Relaxed surfaces of Zr6Nb2O17 (C2)

Miller indices refer to the conventional cell with roughly a = 42.0 Å, b = 5.3 Å, c = 5.0 Å, beta = 96.1°. A slab's termination, or an adsorbate's site, needn't be the most stable one. Unless it was free, the lattice is the bulk crystal's, which may come from another functional.

A (711) slab (16 Nb, 136 O and 48 Zr atoms), relaxed in r2SCAN with the first 78 atoms held:
200
Lattice="7.236 0 0 -2.6143 25.0598 0 0 0 26.8341" pbc="T T F"
O 5.46 10.408 11.327
O 1.656 4.337 11.427
O 2.359 23.157 11.385
O 1.962 8.578 11.479
Zr -1.817 18.468 11.514
Zr 1.789 18.462 11.505
O -0.111 17.4 11.662
Zr -0.194 3.138 11.793
Nb 3.812 9.236 11.77
Nb 0.65 21.926 11.783
Zr 0.056 9.213 11.925
Zr 0.43 15.459 11.862
Zr 4.121 21.988 11.908
Zr 5.405 0.14 12.039
Nb 3.317 3.132 11.972
Zr 2.092 6.366 12.022
O 5.661 14.601 12.033
Nb 3.918 15.529 12
Zr 1.689 0.194 12.086
Zr -1.269 12.457 12.068
Zr 2.285 12.529 12.141
Zr 5.619 6.315 12.174
O 3.611 1.05 12.337
O 5.026 20.242 12.392
O 2.295 20.822 12.363
O 3.821 5.044 12.559
O 0.275 6.998 12.62
O 0.486 11.245 12.567
O 4.648 24.023 12.632
O 3.857 17.485 12.659
O 1.507 2.252 12.816
O 5.404 8.45 12.821
O 0.243 23.574 12.795
O 2.205 14.661 12.937
O 4.193 12.36 13.022
O 6.135 1.727 13.22
O 6.417 4.461 13.239
O 3.145 9.941 13.379
O 1.376 18.557 13.549
O 0.076 21.113 13.455
O 2.945 7.157 13.723
O -0.478 13.059 13.938
O -0.019 15.935 13.881
O 3.702 3.053 14.004
O -1.26 18.428 14.044
O 4.079 21.977 14.029
O 2.601 24.342 14.006
O 1.578 5.022 14.138
O 0.531 9.264 14.108
O 4.377 15.464 14.093
O 2.032 12.454 14.305
O 1.546 0.144 14.362
O 5.464 6.384 14.405
O 5.77 10.625 14.457
Zr -1.639 20.509 14.482
Zr 1.991 20.515 14.491
O 3.697 19.447 14.64
Nb 0.385 11.282 14.747
Zr 3.614 5.185 14.77
Zr 4.238 17.506 14.839
Nb 4.458 23.973 14.76
Nb -0.111 5.179 14.949
Zr 3.865 11.26 14.902
Zr 0.693 24.035 14.885
Zr 1.977 2.187 15.016
Zr 5.9 8.413 15
Zr 2.539 14.503 15.045
O 2.234 16.647 15.01
Nb 0.49 17.576 14.978
Zr 5.497 2.241 15.063
Zr -1.143 14.576 15.118
Zr 2.191 8.361 15.152
O 0.183 3.097 15.314
O -1.133 22.869 15.34
O 1.599 22.289 15.37
O 0.394 7.091 15.537
O 4.295 13.292 15.545
O 4.083 9.045 15.597
O -0.239 16.985 7.6
O 0.956 14.476 7.68
O 2.635 2.961 7.834
O 4.086 18.149 7.817
O -0.386 11.846 7.934
O 1.012 24.335 7.914
O -0.734 8.883 7.977
O 0.998 1.068 8.075
O 5.54 14.378 8.139
O 5.337 2.242 8.223
O 0.235 5.294 8.153
O 2.357 20.39 8.166
O -1.454 20.987 8.222
O 1.879 8.313 8.269
O 4.031 11.413 8.265
O 5.367 6.548 8.357
O 3.303 15.466 8.436
Zr 5.341 16.426 8.547
Zr 1.387 16.324 8.627
O 4.14 24.172 8.609
Zr 3.039 1.155 8.67
Nb 4.048 19.743 8.698
Nb 0.001 7.367 8.755
Zr 5.675 4.45 8.927
Nb 0.095 13.407 8.864
Zr 3.882 13.441 8.928
Nb 6.684 1.166 9.013
O 1.923 12.493 9.021
Zr 0.332 19.954 8.996
Zr 1.813 4.175 9.136
Zr 3.478 7.194 9.092
Zr 2.272 10.444 9.096
Zr 5.77 10.535 9.074
Zr -1.481 22.878 9.213
Zr 2.255 23.434 9.161
O 3.709 4.999 9.253
O 1.333 18.264 9.411
O -1.374 18.801 9.521
O 0.024 3.068 9.62
O 3.995 9.164 9.562
O 0.695 22.04 9.618
O -0.066 15.486 9.773
O 3.944 21.972 9.765
O 4.866 0.288 9.949
O 1.699 6.399 9.864
O 0.441 10.26 10.03
O 5.599 12.625 10.009
O -0.586 24.61 10.142
O 2.576 2.329 10.307
O -0.657 7.797 10.431
O 3.532 19.2 10.469
O 4.762 16.546 10.56
O 6.263 5.083 10.722
O 3.399 13.928 10.873
O 7.107 0.993 10.998
O 2.938 10.96 10.977
O 2.153 16.39 11.05
O 0.337 19.985 11.044
O 3.966 7.198 11.132
O 0.614 13.42 11.134
O -1.221 22.247 11.134
O 4.978 2.962 11.165
O 3.846 0.978 15.574
O 0.511 19.553 15.692
O 6.653 0.529 15.797
O 5.313 4.286 15.777
O 1.998 10.497 15.807
O -1.179 16.737 15.933
O 0.786 14.428 16.025
O 3.053 6.557 16.169
O 2.708 3.735 16.265
O -0.204 12.04 16.349
O -1.943 20.539 16.501
O 3.894 23.122 16.459
O -0.547 9.296 16.663
O 3.417 15.242 16.803
O 3.888 18.002 16.832
O 1.759 1.234 16.887
O 0.368 5.024 16.913
O 2.604 20.599 17.006
O 0.555 23.974 17.003
O 0.983 17.509 17.115
O 4.324 11.203 17.246
O 5.322 2.145 17.32
O 5.376 6.925 17.278
O 1.922 8.401 17.331
O -1.347 14.568 17.276
Zr 2.123 22.652 17.391
O 2.393 12.713 17.546
Zr -1.435 22.551 17.51
Nb 3.742 0.966 17.653
Zr -0.063 0.942 17.797
Zr 2.518 10.345 17.834
Nb 4.255 13.399 17.815
Zr 0.998 19.529 17.764
Nb 3.563 7.113 17.939
Zr 0.444 13.342 17.889
Zr 5.911 4.339 17.99
Zr 0.091 7.238 18.019
Zr -0.78 16.54 17.984
Nb 4.373 19.593 17.976
Zr 2.033 4.143 18.09
O 0.396 21.554 18.099
Zr -1.063 10.341 18.234
Zr 2.929 16.468 18.249
O -1.032 18.844 18.347
O 2.49 24.793 18.315
O 3.974 4.991 18.393
O -1.86 24.269 18.413
O 0.281 2.885 18.547
O 0.821 11.123 18.642
O 1.949 6.233 18.694
O 3.89 8.907 18.692
O 5.847 12.543 18.741
O 0.804 15.373 18.683
O 4.526 21.349 18.724
O 3.121 2.222 18.817
O 2.653 18.822 18.862
O 4.742 16.69 18.99
O -0.577 5.632 19.184
O -0.462 8.708 19.204
O 3.602 14.376 19.159

A (71-1) slab (16 Nb, 136 O and 48 Zr atoms), relaxed in r2SCAN with the first 88 atoms held:
200
Lattice="7.236 0 0 -0.3287 23.4422 0 0 0 28.8376" pbc="T T F"
O 1.899 5.196 11.769
O 0.696 17.715 11.823
O 2.228 21.063 11.789
O 4.314 9.104 11.941
O 6.54 6.068 11.976
Zr 1.068 13.318 11.975
Zr 4.622 13.287 12.073
Zr 6.202 10.251 12.209
Nb 2.722 10.399 12.158
O 6.53 12.426 12.326
O 2.906 14.605 12.394
O 5.425 2.252 12.512
O 5.627 22.891 12.644
O 4.296 4.654 12.679
O 5.746 15.009 12.715
O -0.253 20.014 12.68
O 0.798 2.851 12.794
Zr 1.101 6.992 12.929
Zr 4.81 7.151 12.905
O 4.37 11.329 12.997
O 5.654 17.652 13.002
O 2.796 23.242 12.968
Zr 6.333 4.167 13.113
Nb 2.607 4.005 13.19
O 4.251 20.306 13.182
O 6.677 8.333 13.253
O 1.86 11.931 13.368
O 2.055 9.291 13.522
O 2.386 16.805 13.533
Zr 1.268 0.866 13.743
O 2.993 6.909 13.741
Zr 4.788 0.849 13.813
O 0.763 14.331 13.866
Zr 0.318 18.278 13.874
Zr 3.948 18.273 13.884
O 2.033 19.468 13.941
Nb 2.607 21.327 13.898
O 0.749 22.166 13.882
O 2.993 2.162 14.049
O 0.947 5.041 14.012
Zr 6.078 21.244 14.01
O 6.632 10.61 14.31
O 4.542 13.555 14.333
O 5.663 6.001 14.387
O 4.68 8.646 14.624
Zr 2.767 14.876 14.55
O 6.71 1.018 14.688
Nb 6.255 14.785 14.676
O 4.316 22.244 14.81
O -0.095 16.504 14.895
O 5.707 3.487 14.951
O 4.505 16.005 15.006
O 6.036 19.353 14.972
O 0.886 7.394 15.124
O 3.112 4.358 15.159
Zr 4.877 11.608 15.158
Nb 6.531 8.689 15.341
Zr 1.194 11.577 15.256
Zr 2.775 8.541 15.392
O 3.103 10.716 15.509
O 6.714 12.895 15.576
O 1.998 0.542 15.694
O 2.2 21.181 15.826
O 0.868 2.945 15.862
O 2.319 13.299 15.898
O 3.555 18.304 15.863
O 4.606 1.141 15.976
Zr 4.909 5.282 16.112
Zr 1.383 5.441 16.088
O 0.942 9.619 16.18
O 2.226 15.942 16.185
O 6.605 21.532 16.151
Zr 2.905 2.457 16.296
Nb 6.416 2.295 16.373
O 3.249 6.623 16.436
O 0.824 18.596 16.365
O 5.668 10.222 16.55
O 5.863 7.581 16.705
O 6.195 15.095 16.716
O 6.802 5.199 16.923
Zr 4.747 22.598 16.926
O 4.571 12.621 17.048
Zr 1.032 22.581 16.996
Zr 0.52 16.563 17.067
Zr 4.127 16.568 17.057
O 5.841 17.758 17.123
Nb 6.415 19.617 17.081
O 4.558 20.456 17.064
O 0.462 17.767 7.471
O 3.807 16.579 7.622
O 6.272 13.999 7.978
O 4.312 11.858 8.168
Zr 2.328 17.99 8.205
O 0.462 11.086 8.424
O 2.551 14.013 8.55
Nb 6.048 18.433 8.477
O 4.19 19.055 8.454
O 6.806 20.014 8.522
O 5.337 7.015 8.707
Zr 4.466 15.098 8.712
O 2.666 7.562 8.881
Nb 6.002 12.126 8.943
Zr 0.646 14.904 9.034
Zr 2.303 11.937 9.087
O 1.646 3.989 9.214
O 6.278 16.302 9.2
O 2.244 1.216 9.539
O 4.422 4.512 9.544
O 1.883 16.557 9.537
O 3.138 21.682 9.467
O 0.462 6.413 9.563
O 1.858 19.263 9.694
Zr 2.465 5.605 9.829
Zr 4.358 8.438 9.786
Zr 1.034 8.632 9.767
O 2.849 10.014 9.829
O 6.605 1.454 9.858
O 0.593 13.033 9.911
Nb 5.918 5.769 10.043
O 0.424 22.151 10.046
O 5.178 13.614 10.162
O 5.52 11.047 10.36
O 5.98 18.558 10.39
Zr 1.11 2.534 10.492
O 6.367 8.688 10.465
Zr 3.722 20.181 10.487
O 4.585 0.443 10.645
Zr 4.807 2.565 10.571
O 4.151 16.007 10.588
O 5.503 21.245 10.65
Zr 0.265 20.208 10.689
Zr 2.32 23.065 10.652
O 6.48 3.884 10.783
Nb 6.135 23.162 10.819
O 4.291 6.708 10.915
O 2.833 12.325 11.067
O 0.643 15.234 11.135
O 1.878 7.914 11.328
O 0.906 10.412 11.373
Zr 6.168 16.601 11.362
O 2.979 2.803 11.511
Nb 2.445 16.577 11.532
O 0.878 0.522 11.709
O 3.357 18.184 11.679
Zr 2.658 19.613 17.124
O 4.797 3.29 17.247
O 6.778 0.451 17.285
O 3.269 8.964 17.395
O 1.042 11.874 17.54
O 2.202 4.211 17.6
O 1.247 7.006 17.781
Zr 6.495 13.049 17.835
Nb 2.748 12.95 17.879
O 2.957 22.581 17.892
O 0.856 20.494 18.022
O 2.411 1.548 18.053
O 3.78 14.783 18.117
O 1.024 14.391 18.167
O 2.666 17.652 18.207
O 7.032 2.678 18.284
Zr 1.56 9.753 18.323
O 4.718 5.686 18.351
Zr 5.067 9.87 18.443
Zr 6.554 6.845 18.564
Nb 3.106 7.042 18.667
O 3.126 11.298 18.738
O 6.964 9.03 18.763
O 5.476 22.216 18.905
O 5.994 11.565 19.028
O 5.986 19.417 19.007
O 0.275 16.762 19.077
O 0.796 22.804 19.186
Zr 5.399 3.793 19.318
O 4.82 7.967 19.299
O 3.104 19.893 19.258
Nb 2.96 0.504 19.54
O 4.738 1.024 19.489
Zr 6.887 1.035 19.523
Zr 1.715 3.918 19.48
O 4.738 16.843 19.471
O 7.002 5.134 19.672
O 2.338 8.569 19.67
O 6.113 14.173 19.723
O 2.419 5.834 19.859
O 3.563 3.545 20.044
O 2.591 13.707 20.04
Zr 4.225 14.929 20.036
Zr 0.781 15.056 20.109
Nb 3.026 18.024 20.122
Zr 4.879 20.903 20.131
Zr 1.237 20.96 20.05
O 1.63 1.514 20.444
Zr 6.446 17.856 20.473
O 6.413 2.568 20.641
O 2.935 22.082 20.618
O 1.263 18.754 20.666
O 2.559 16.232 20.757
O 4.491 18.734 21.142
O 6.706 20.938 21.05
O 6.814 16.198 21.432

A (511) slab (16 Nb, 136 O and 48 Zr atoms), relaxed in r2SCAN with the first 89 atoms held:
200
Lattice="7.236 0 0 0.8134 23.2048 0 0 0 28.8601" pbc="T T F"
O 6.904 8.803 11.714
O 0.837 11.572 11.804
O 5.342 12.151 11.849
O 2.089 20.774 12.022
O 3.578 0.464 12.096
Zr 5.838 16.533 12.09
Zr 2.122 16.581 12.143
Zr 7.475 19.539 12.231
O 2.569 4.25 12.416
Nb 3.749 19.51 12.407
O 7.695 15.29 12.527
O 4.044 17.398 12.502
O 1.581 1.769 12.617
O 3.29 14.824 12.631
O 5.079 3.603 12.701
O 3.028 7.109 12.728
O 4.423 9.752 12.735
O 7.424 6.615 12.878
Zr 2.525 22.71 12.872
Nb 3.432 2.384 12.99
O 3.123 12.299 12.969
Zr 6.051 22.64 13.016
Zr 6.912 2.341 13.14
O 1.94 18.528 13.132
O 1.786 9.56 13.209
O 4.254 21.331 13.235
O 7.13 0.056 13.545
O 6.567 17.956 13.464
O 7.126 13.082 13.65
Zr 5.586 5.54 13.699
Zr 1.904 5.602 13.78
O 6.85 20.665 13.834
O 5.023 1.47 13.932
O 5.281 7.671 13.939
Zr 7.285 8.544 13.88
O 6.744 10.495 13.931
Zr 1.408 11.568 13.911
Zr 5.038 11.573 13.921
O 5.648 15.431 13.931
O 7.342 4.274 14.038
Nb 3.537 8.596 14.026
O 1.979 16.24 14.394
O 4.135 19.17 14.412
O 3.812 5.322 14.633
Nb 7.505 14.968 14.631
O 2.564 0.072 14.66
O 2.764 2.877 14.677
O 1.824 7.615 14.844
Zr 3.74 15.013 14.763
O 2.01 21.106 14.798
O 3.476 10.451 14.929
O 4.645 13.22 15.019
O 1.914 13.799 15.065
O 5.897 22.422 15.237
O 0.15 2.112 15.312
Zr 2.41 18.181 15.305
Zr 5.93 18.229 15.358
Zr 4.047 21.187 15.446
O 6.378 5.898 15.631
Nb 7.558 21.157 15.622
O 4.267 16.938 15.742
O 7.852 19.046 15.717
O 5.389 3.417 15.833
O 7.098 16.472 15.846
O 1.651 5.251 15.917
O 6.836 8.757 15.943
O 0.995 11.4 15.951
Zr 5.52 1.153 16.087
O 3.996 8.263 16.093
Zr 1.81 1.083 16.231
Nb 7.24 4.032 16.205
O 6.931 13.947 16.185
O 5.748 20.176 16.347
Zr 3.484 3.989 16.356
O 5.595 11.208 16.424
O 0.826 22.978 16.45
O 3.14 19.603 16.68
O 3.703 1.704 16.761
Zr 2.158 7.188 16.914
O 3.699 14.73 16.865
Zr 5.712 7.25 16.996
O 3.422 22.313 17.05
O 1.596 3.118 17.147
Zr 3.858 10.192 17.095
O 3.316 12.142 17.146
Zr 1.611 13.221 17.136
Zr 5.217 13.216 17.126
O 2.22 17.079 17.146
O 1.853 9.319 17.154
O 5.887 12.029 7.184
O 1.605 13.142 7.832
O 3.731 15.917 8.011
O 1.456 17.884 8.272
O 3.042 19.873 8.27
Nb 7.186 11.943 8.369
Zr 3.285 11.646 8.493
O 5.763 19.079 8.54
O 4.342 10.102 8.592
O 1.523 10.665 8.592
O 7.268 15.857 8.682
Zr 2.019 14.895 8.84
Zr 3.499 18.03 8.914
O 7.902 22.138 8.893
Zr 5.36 15.095 9.078
O 6.131 2.496 9.162
Nb 7.13 17.926 9.222
O 4.985 0.141 9.256
O 3.902 13.609 9.275
O 1.505 1.902 9.387
O 6.493 5.425 9.534
O 0.558 8.107 9.524
O 6.698 13.441 9.455
Zr 6.104 21.206 9.555
Zr 2.238 20.931 9.738
Nb 6.854 0.91 9.757
O 3.647 4.918 9.762
O 6.571 10.753 9.763
O 5.312 16.973 9.938
O 4.141 21.703 9.939
O 5.164 7.816 10.047
O 7.694 19.73 10.04
Zr 3.102 0.707 10.07
O 2.598 16.366 10.213
Zr 1.883 3.897 10.485
Zr 5.419 4.017 10.472
O 3.259 11.447 10.503
Nb 6.993 6.922 10.633
O 2.91 8.763 10.602
Zr 1.185 9.818 10.648
Zr 4.857 9.762 10.563
O 3.02 18.982 10.628
O 1.543 5.945 10.66
O 1.827 13.836 10.658
O 2.138 23.011 10.733
O 3.6 2.584 10.805
Zr 3.521 6.778 10.75
O 5.353 14.659 11.158
O 7.535 17.514 11.156
O 7.308 3.577 11.401
Nb 3.682 13.275 11.432
O 6.703 21.593 11.412
O 6.191 1.111 11.475
Zr 7.17 13.316 11.58
O 5.409 19.442 11.571
O 5.231 5.905 11.678
Nb 7.389 10.19 17.219
O 3.92 5.886 17.302
O 0.775 20.812 17.552
O 5.697 17.845 17.685
O 6.305 1.817 17.864
O 6.637 4.586 17.885
O 0.415 6.992 17.884
Nb 4.029 16.68 17.921
O 5.714 9.274 18.097
Zr 7.477 16.764 18.066
O 5.794 22.659 18.112
O 7.47 12.013 18.24
O 1.281 14.891 18.251
O 5.709 15.325 18.255
O 1.548 0.873 18.402
Zr 6.315 20.018 18.538
O 3.921 3.646 18.641
Zr 2.469 19.842 18.561
O 3.051 7.686 18.74
Nb 3.994 22.736 18.835
O 0.691 18.589 18.886
Zr 7.755 22.851 18.919
O 4.397 20.664 19.033
O 5.51 6.93 19.134
O 3.535 10.42 19.123
O 5.039 12.871 19.14
O 3.524 18.044 19.063
Zr 2.111 2.733 19.151
O 2.006 5.07 19.207
O 0.693 9.751 19.423
Nb 3.873 5.712 19.502
O 2.357 21.795 19.506
Zr 5.73 2.624 19.553
Zr 7.279 5.618 19.597
O 2.31 12.872 19.655
O 3.532 1.253 19.811
O 3.642 15.536 19.776
O 7.038 21.16 19.885
O 0.394 3.387 20.052
Zr 6.117 8.762 20.097
O 7.328 16.02 20.148
Zr 5.544 14.559 20.18
Zr 1.726 14.767 20.165
O 6.378 0.92 20.316
O 5.409 4.743 20.343
Zr 0.722 11.665 20.271
Zr 2.552 8.599 20.385
Nb 4.076 11.651 20.561
O 0.412 7.465 20.681
O 5.933 10.937 20.751
O 7.314 13.545 20.876
O 3.22 6.568 20.968
O 4.383 8.89 21.105
O 2.372 10.877 21.334
O 4.341 13.303 21.461

A (11 1 -1) slab (16 Nb, 136 O and 48 Zr atoms), relaxed in r2SCAN with the first 73 atoms held:
200
Lattice="7.236 0 0 -0.7094 27.606 0 0 0 26.8378" pbc="T T F"
O 2.602 22.916 11.312
O 6.529 1.357 11.51
O 3.105 7.191 11.619
O 0.653 19.927 11.725
Zr 2.792 25.031 11.671
Zr 6.312 24.999 11.735
Zr 1.33 0.783 11.82
O 6.548 5.858 11.817
O 5.057 9.174 11.766
Nb 4.841 0.608 11.857
O 4.079 16.328 12.118
O 6.424 12.897 12.192
O 6.169 22.777 12.234
Zr 3.335 3.574 12.292
Zr 7.044 3.734 12.305
Zr 1.2 6.911 12.342
Nb 4.956 7.067 12.327
O 5.408 18.701 12.35
O 4.517 26.222 12.268
O 0.812 15.382 12.44
O 2.968 12.034 12.469
O 0.998 24.961 12.626
Zr 3.302 9.95 12.822
O 3.18 1.426 12.895
O 1.674 4.805 12.916
Zr 6.856 9.897 12.91
O 2.677 18.869 12.905
O 1.528 9.001 12.958
Zr 1.193 13.27 12.985
O 4.053 21.509 12.977
O 5.227 3.307 13.062
Nb 4.68 13.152 13.086
Zr 2.373 16.729 13.119
Zr 5.98 16.736 13.111
O 4.289 5.674 13.399
O 6.603 7.779 13.358
O 1.222 21.775 13.374
O 0.661 2.274 13.482
O 5.139 11.105 13.526
O 0.458 17.879 13.45
O 3.522 24.267 13.495
O -0.004 27.303 13.451
O 2.93 14.264 13.688
O 5.566 14.775 13.695
Nb 1.032 19.698 13.838
O 5.346 0.497 13.854
O 4.094 8.28 13.857
O 0.744 11.424 13.932
Zr 4.503 19.591 13.927
O 6.13 24.785 13.908
O 6.411 20.518 14.015
O 2.392 26.566 14.212
O 6.914 4.793 14.322
O 4.461 17.529 14.427
Zr 2.885 22.601 14.438
Zr 6.6 22.634 14.374
O 3.12 3.46 14.52
O 1.63 6.776 14.469
Zr 4.429 25.991 14.522
Nb 0.704 25.816 14.559
O 0.651 13.93 14.821
O 2.997 10.5 14.895
O 2.741 20.38 14.937
Zr 7.143 1.177 14.995
Zr 3.616 1.336 15.008
Zr 5.008 4.514 15.045
Nb 1.528 4.669 15.03
O 1.089 23.825 14.971
O 4.62 12.984 15.143
O 1.981 16.303 15.052
O 6.776 9.637 15.171
O 4.806 22.563 15.329
Zr -0.126 7.552 15.525
O 1.23 23.699 7.349
O 3.571 26.153 7.603
O 3.912 1.532 7.941
O 0.812 26.676 8.026
O 0.323 4.606 8.18
O 6.657 1.987 8.418
O 5.99 25.351 8.41
O 4.885 5.098 8.473
Zr 4.169 24.487 8.649
Nb 0.666 24.762 8.575
O 6.57 9.462 8.792
Zr 2.658 27.414 8.791
Zr 4.704 2.974 8.946
O 2.696 3.832 8.892
O 2.726 8.724 8.853
O 4.131 22.522 9.02
Zr 6.346 27.536 8.969
O 1.264 11.642 9.135
Nb 0.926 3.092 9.216
O 0.197 18.588 9.369
O 1.492 1.14 9.505
O 2.532 15.214 9.501
Zr 6.573 5.717 9.55
Zr 3.257 5.907 9.611
Nb 1.026 9.577 9.607
O 4.877 11.523 9.612
O 6.598 14.484 9.557
O 4.376 17.725 9.564
O 1.496 21.044 9.615
O 2.395 25.13 9.587
Zr 4.578 9.313 9.701
O 4.495 27.448 9.882
O 5.064 7.283 9.976
Zr 6.721 12.516 10.122
Zr 4.486 15.916 10.217
O 0.128 23.847 10.208
O 6.515 3.785 10.256
O 1.337 5.855 10.255
Zr 2.989 12.288 10.318
Zr 1.885 19.258 10.261
O 6.085 21.129 10.299
Zr 5.803 19.08 10.385
Nb 0.911 15.529 10.476
O 3.826 20.211 10.575
O 4.158 2.211 10.746
O 0.558 8.215 10.747
O 2.897 10.254 10.744
O 4.659 24.311 10.673
O -0.258 26.68 10.72
O 1.333 13.482 10.907
Nb 4.417 22.015 10.885
O 4.122 4.877 10.953
O 6.348 16.566 11.009
O 1.776 17.136 11.017
O 0.165 10.748 11.143
O 4.248 13.72 11.146
Zr 0.696 22 11.144
O 1.498 2.958 11.166
O 2.357 27.23 11.167
O 5.51 2.432 15.622
O 5.318 6.685 15.612
Zr 3.393 7.431 15.6
O 6.527 16.336 15.573
O 6.341 26.603 15.641
O 1.803 0.964 15.738
Nb 1.235 10.686 15.715
Zr 4.956 10.901 15.742
O 0.633 19.033 15.683
Zr 2.519 14.369 15.827
O 3.214 5.363 16.039
Zr 6.165 14.227 15.981
O 4.947 19.397 16.039
O 0.893 3.327 16.099
O 3.945 24.841 16.127
O 1.699 8.721 16.162
O 0.076 21.824 16.249
O 3.744 27.441 16.186
O 6.746 11.863 16.295
Nb 4.833 17.336 16.411
O 4.289 15.429 16.454
O 1.321 25.74 16.498
O 0.725 5.944 16.587
O 4.48 9.098 16.628
O 2.141 12.289 16.574
Zr 0.987 17.1 16.639
O 2.65 22.322 16.632
O 3.508 2.472 17.014
Zr 3.069 20.293 17.015
O 5.567 4.587 17.108
O 3.073 17.942 17.064
Zr -0.501 20.213 17.08
O 1.4 15.252 17.242
Nb 4.498 23.336 17.234
O 6.981 1.071 17.254
Zr 1.171 23.839 17.317
O 6.266 23.889 17.327
O 6.731 8.123 17.514
O 6.285 17.834 17.567
Zr 1.585 2.115 17.736
O 0.939 10.398 17.749
O 4.519 11.631 17.699
O 3.196 7.248 17.758
O 4.78 21.28 17.811
Zr -0.284 26.582 17.777
Nb 5.34 2.29 17.906
O 6.241 13.767 17.895
Zr 3.278 26.575 17.895
O 1.319 20.085 18.003
Zr 3.881 5.121 18.212
Zr 0.149 5.076 18.343
Zr 1.491 8.229 18.331
O 3.158 24.133 18.337
O 2.036 0.209 18.387
O 2.025 4.286 18.433
Nb 5.016 8.444 18.429
Zr 6.645 11.872 18.395
O 5.114 26.205 18.439
Zr 2.6 11.395 18.507
O 7.118 3.054 18.712
O 4.681 0.846 18.751
O 0.731 25.098 18.767
O 5.17 6.672 19.124
O 3.009 9.49 19.106
O 4.634 3.6 19.208
O 5.848 9.889 19.255
O 0.893 6.696 19.357
O 1.126 12.293 19.436

A (100) slab (8 Nb, 68 O and 24 Zr atoms), relaxed in r2SCAN with the first 56 atoms held:
100
Lattice="5.2495 0 0 0 9.9605 0 0 0 35.709" pbc="T T F"
O 4.776 0.61 12.618
O 2.198 1.082 12.605
O 4.776 5.591 12.618
O 2.198 6.062 12.605
O 0.33 2.903 13.266
O 2.984 3.834 13.324
O 0.33 7.883 13.266
O 2.984 8.814 13.324
Zr 3.761 2.047 13.905
Zr 1.113 4.655 13.887
Zr 3.761 7.027 13.905
Zr 1.113 9.635 13.887
O 4.986 0.64 15.211
O 2.281 1.113 15.218
O 4.986 5.62 15.211
O 2.281 6.094 15.218
O 4.405 3.001 15.726
O 1.708 3.584 15.673
O 4.405 7.982 15.726
O 1.708 8.565 15.673
Nb 0.786 2.022 16.457
Zr 3.4 4.713 16.477
Nb 0.786 7.002 16.457
Zr 3.4 9.694 16.477
O 1.878 0.783 17.696
O 4.568 1.025 17.688
O 1.878 5.763 17.696
O 4.568 6.006 17.688
O 1.001 3.082 18.074
O 1.001 8.062 18.074
O 3.651 3.662 18.19
O 3.651 8.643 18.19
Zr 2.746 2.138 19.154
Zr 0.105 4.628 19.154
Zr 2.746 7.118 19.154
Zr 0.105 9.608 19.154
O 3.651 0.614 20.119
O 3.651 5.594 20.119
O 1.001 1.194 20.234
O 1.001 6.174 20.234
O 4.568 3.25 20.621
O 1.878 3.493 20.613
O 4.568 8.231 20.621
O 1.878 8.473 20.613
Zr 3.4 4.543 21.831
Zr 3.4 9.523 21.831
Nb 0.786 2.254 21.852
Nb 0.786 7.234 21.852
O 1.708 0.692 22.636
O 4.405 1.275 22.583
O 1.708 5.672 22.636
O 4.405 6.255 22.583
O 2.281 3.163 23.091
O 4.986 3.636 23.098
O 2.281 8.143 23.091
O 4.986 8.617 23.098
O 2.667 0.824 7.627
O 0.003 5.715 7.659
O 2.395 7.867 8.053
O 5.036 8.606 8.259
O 2.866 3.897 8.375
Zr 4.043 6.979 8.639
Zr 1.501 9.471 8.64
Zr 3.566 2.1 8.806
O 0.303 2.661 8.812
Zr 1.029 4.533 8.853
O 2.265 1.045 10.147
O 2.329 6.004 10.071
O 4.715 0.611 10.153
O 4.878 5.63 10.184
O 1.725 8.715 10.757
O 4.234 8.052 10.893
O 4.106 3.093 10.972
O 1.603 3.815 10.998
Zr 0.695 2.002 11.277
Nb 3.339 4.756 11.348
Nb 3.41 9.719 11.344
Zr 0.794 6.983 11.351
Zr 3.709 2.27 24.391
Zr 1.166 4.556 24.447
Zr 3.818 7.237 24.43
Zr 1.08 9.532 24.424
O 3.022 5.485 25.015
O 0.401 6.309 25.03
O 2.893 0.526 25.092
O 0.21 1.288 25.146
O 4.822 3.656 25.627
O 2.224 8.187 25.602
O 2.216 3.195 25.777
O 4.835 8.568 25.819
Nb 3.507 4.662 26.946
Zr 0.964 7.106 26.942
Zr 0.477 2.171 27.001
Nb 3.151 9.644 26.992
O 4.403 6.222 27.406
O 2.045 1.075 27.547
O 1.789 5.309 27.451
O 4.648 0.548 27.664
O 4.329 3.387 28.03
O 2.235 8.347 28.033
